Relaxed crystal structures

SrPbO3 (Pnma), no spin, relaxed in r2SCAN:
{"group": "Pnma", "cell": {"a": 6.015, "b": 8.356, "c": 5.874}, "sites": [["Sr", "4c", 0.0497, 0.25, 0.9874], ["Pb", "4b", 0, 0, 0.5], ["O", "4c", 0.464, 0.25, 0.0969], ["O", "8d", 0.2961, 0.051, 0.701]]}

SrZrO3 (Pnma), no spin, relaxed in r2SCAN:
{"group": "Pnma", "cell": {"a": 5.84, "b": 8.209, "c": 5.794}, "sites": [["Sr", "4c", 0.0305, 0.25, 0.9933], ["Zr", "4b", 0, 0, 0.5], ["O", "4c", 0.4814, 0.25, 0.0744], ["O", "8d", 0.2852, 0.0393, 0.7146]]}
